Relaxed structures from a DFT study of these cases:
- solid Cu(C7H10F6NO)2 (C7H10F6NO has SMILES CNC(C)CC([O-])(C(F)(F)F)C(F)(F)F); molecular crystal, 2 formula units per primitive cell
- gaseous Cu(C7H10F6NO)2 (C7H10F6NO has SMILES CNC(C)CC([O-])(C(F)(F)F)C(F)(F)F); 2 formula units per primitive cell

They can include metastable forms, forms that only their symmetry keeps from distorting, and reference structures, such as a clean host or a free molecule. Many lattices were held, and may come from another functional.

The crystal (Cu(C7H10F6NO)2, net moment 2 μB), relaxed in rev-vdW-DF2 with the lattice free:
{"group": "P2/c", "cell": {"a": 11.898, "b": 6.936, "c": 14.057, "beta": 119.85}, "sites": [["C", "4g", 0.0977, 0.0333, 0.1498], ["C", "4g", 0.2089, 0.3626, 0.9444], ["C", "4g", 0.2301, 0.4155, 0.4448], ["C", "4g", 0.2719, 0.189, 0.3191], ["C", "4g", 0.306, 0.3795, 0.3822], ["C", "4g", 0.3157, 0.3457, 0.5655], ["C", "4g", 0.3786, 0.1312, 0.2942], ["Cu", "2e", 0, 0.2859, 0.25], ["F", "4g", 0.1242, 0.3035, 0.84], ["F", "4g", 0.1569, 0.3079, 0.0074], ["F", "4g", 0.2556, 0.3639, 0.6262], ["F", "4g", 0.3199, 0.2562, 0.9788], ["F", "4g", 0.3448, 0.1549, 0.567], ["F", "4g", 0.4315, 0.4417, 0.6216], ["H", "4g", 0.0013, 0.059, 0.4172], ["H", "4g", 0.0976, 0.0869, 0.7006], ["H", "4g", 0.1481, 0.3196, 0.1707], ["H", "4g", 0.1599, 0.0046, 0.6153], ["H", "4g", 0.2598, 0.0749, 0.3679], ["H", "4g", 0.2865, 0.4983, 0.3236], ["H", "4g", 0.3583, 0.008, 0.7514], ["H", "4g", 0.3904, 0.2413, 0.2431], ["H", "4g", 0.4108, 0.3843, 0.4404], ["H", "4g", 0.4714, 0.1176, 0.3711], ["N", "4g", 0.1431, 0.2102, 0.218], ["O", "4g", 0.1131, 0.3237, 0.4043]]}

A free molecule (14 C, 1 Cu, 12 F, 20 H, 2 N and 2 O atoms, net moment 1 μB), relaxed in rev-vdW-DF2:
51
pbc="F F F"
H -2.728 -3.753 2.118
H -0.98 -3.914 1.817
H -2.155 -4.279 0.523
H 2.968 3.742 -1.788
H 2.153 3.86 -0.209
H 1.292 4.319 -1.704
H -0.45 -1.317 2.306
H -2.032 -1.612 3.03
H 2.374 1.228 0.33
H 3.555 1.542 -0.943
H -0.535 -2.271 -2.204
H -2.251 -1.948 -1.784
H -1.53 -3.548 -1.434
H -1.861 2.381 -1.079
H -0.784 3.655 -1.737
H -0.949 2.095 -2.599
H -2.862 -1.842 0.517
H 1.425 1.908 -2.486
H -0.006 -2.36 0.089
H 0.162 2.353 0.125
F -4.219 -0.378 1.662
F -3.588 0.268 3.66
F -3.822 1.738 2.048
F 0.319 1.042 2.324
F -0.921 0.697 4.101
F -1.299 2.434 2.81
F 2.081 -1.153 0.964
F 4.162 -0.847 0.339
F 2.993 -2.512 -0.489
F 2.882 0.44 -3.494
F 4.57 -0.313 -2.314
F 3.061 -1.703 -3.091
O -1.786 0.689 0.595
O 1.089 -0.657 -1.549
C -1.939 -3.608 1.365
C 2.007 3.605 -1.272
C -3.388 0.486 2.324
C -0.972 1.115 2.806
C 2.931 -1.205 -0.121
C 3.23 -0.479 -2.54
C -1.535 -1.242 2.12
C 2.526 1.196 -0.763
C -1.906 0.255 1.891
C 2.373 -0.276 -1.251
C -1.331 -2.465 -1.475
C -0.918 2.568 -1.607
C -1.888 -2.141 0.93
C 1.53 2.158 -1.42
N -0.903 -1.925 -0.166
N 0.179 1.958 -0.825
Cu -0.328 0.015 -0.45
